Relaxed structures: Pm-3m HfRu(110) on Fm-3m CdF2(110)

3 cells of HfRu(110) on 2 of CdF2(110), with [1-11] along [001]; the film is strained by −3.5% and −3.5% in the plane and +2.9% along its normal. The learned potential PET-MAD placed the film on the substrate, for up to three pairs of terminations. DFT then relaxed up to 6 Å on each side of the interface, with the rest of the substrate held and the rest of the film rigid, and the same atoms of each slab alone.

The interface (20 Cd, 40 F, 18 Hf and 18 Ru atoms), relaxed in r2SCAN+rVV10:
96
Lattice="0 5.3784 0 -7.6063 0 0 0 0 44.8" pbc="T T F"
F -7.603 1.417 6.728
F -3.8 1.417 6.728
F -3.805 3.964 6.721
F -0.002 3.964 6.721
Cd -5.704 2.69 6.918
Cd -1.9 2.69 6.918
Cd -3.804 5.378 8.569
Cd -0.001 5.378 8.569
F -5.705 1.318 8.7
F -1.901 1.318 8.7
F -5.707 4.059 8.704
F -1.903 4.059 8.704
F -3.804 1.342 10.549
F -0.001 1.342 10.549
F -3.805 4.034 10.549
F -0.002 4.034 10.549
Cd -5.706 2.689 10.585
Cd -1.903 2.689 10.585
Cd -3.803 0 12.45
Cd 0 0 12.45
F -5.705 1.345 12.45
F -1.902 1.345 12.45
F -5.705 4.034 12.45
F -1.902 4.034 12.45
F -3.803 1.345 14.352
F 0 1.345 14.352
Cd -5.705 2.689 14.352
Cd -1.902 2.689 14.352
F -3.803 4.034 14.352
F 0 4.034 14.352
Cd -3.803 0 16.253
Cd 0 0 16.253
F -5.705 1.345 16.253
F -1.902 1.345 16.253
F -5.705 4.034 16.253
F -1.902 4.034 16.253
F -3.803 1.345 18.155
F 0 1.345 18.155
Cd -5.705 2.689 18.155
Cd -1.902 2.689 18.155
F -3.803 4.034 18.155
F 0 4.034 18.155
Cd -3.765 0.005 20.011
F -5.779 1.357 20.031
F -1.867 1.341 20.113
F -1.874 4.001 20.097
F -5.702 4.094 20.061
Cd -0.03 5.364 20.07
Cd -5.737 2.74 21.807
F -3.907 1.303 21.859
Cd -1.924 2.643 22.027
F -3.712 4.015 21.974
F -7.598 1.416 22.088
F -0.019 4.095 22.144
Cd -4.336 5.27 23.701
F -4.995 2.638 23.889
Cd -7.111 0.348 23.96
F -2.317 1.404 23.971
F -7.302 2.918 24.809
F -1.877 4.39 24.757
Hf -5.272 2.608 25.934
Hf -2.691 0.841 25.989
Hf -0.278 4.32 26.338
Ru -5.324 5.305 26.255
Ru -0.27 1.58 26.506
Ru -2.849 3.388 26.495
Hf -4.041 4.417 28.526
Hf -6.541 0.837 28.583
Ru -4.044 1.71 28.608
Hf -1.523 2.585 28.641
Ru -6.574 3.516 28.619
Ru -1.497 5.29 28.645
Hf -2.774 0.817 30.936
Hf -5.293 2.627 30.926
Hf -0.224 4.418 30.941
Ru -0.225 1.725 30.976
Ru -2.767 3.514 30.964
Ru -5.297 5.311 30.961
Hf -6.564 0.829 33.283
Ru -4.028 1.726 33.283
Hf -1.493 2.622 33.283
Ru -6.564 3.518 33.283
Hf -4.028 4.415 33.283
Ru -1.493 5.311 33.283
Ru -0.224 1.727 35.617
Ru -2.759 3.52 35.617
Ru -5.295 5.313 35.617
Hf -2.758 0.83 35.674
Hf -5.294 2.622 35.674
Hf -0.223 4.415 35.674
Ru -4.027 1.726 37.798
Ru -6.562 3.519 37.798
Ru -1.492 5.312 37.798
Hf -6.56 0.833 38.072
Hf -1.489 2.626 38.072
Hf -4.024 4.419 38.072

The strained slab of Pm-3m HfRu(110) alone (18 Hf and 18 Ru atoms), relaxed in r2SCAN+rVV10:
36
Lattice="0 5.3784 0 -7.6063 0 0 0 0 25.6" pbc="T T F"
Hf -2.777 0.823 6.88
Hf -5.312 2.616 6.88
Hf -0.241 4.409 6.88
Ru -0.242 1.719 7.123
Ru -2.777 3.512 7.124
Ru -5.312 5.305 7.123
Hf -6.58 0.823 9.27
Ru -4.044 1.72 9.322
Hf -1.509 2.616 9.27
Ru -6.58 3.512 9.322
Hf -4.045 4.409 9.27
Ru -1.509 5.305 9.322
Hf -2.777 0.823 11.629
Hf -5.313 2.616 11.629
Hf -0.242 4.409 11.629
Ru -0.242 1.719 11.654
Ru -2.777 3.512 11.654
Ru -5.313 5.305 11.654
Hf -6.581 0.823 13.969
Ru -4.045 1.719 13.969
Hf -1.51 2.615 13.969
Ru -6.581 3.512 13.969
Hf -4.045 4.408 13.969
Ru -1.51 5.305 13.969
Ru -0.241 1.72 16.303
Ru -2.776 3.513 16.303
Ru -5.312 5.306 16.303
Hf -2.776 0.823 16.36
Hf -5.311 2.616 16.36
Hf -0.24 4.409 16.36
Ru -4.044 1.719 18.484
Ru -6.58 3.512 18.484
Ru -1.509 5.305 18.484
Hf -6.577 0.826 18.758
Hf -1.506 2.619 18.758
Hf -4.042 4.412 18.758
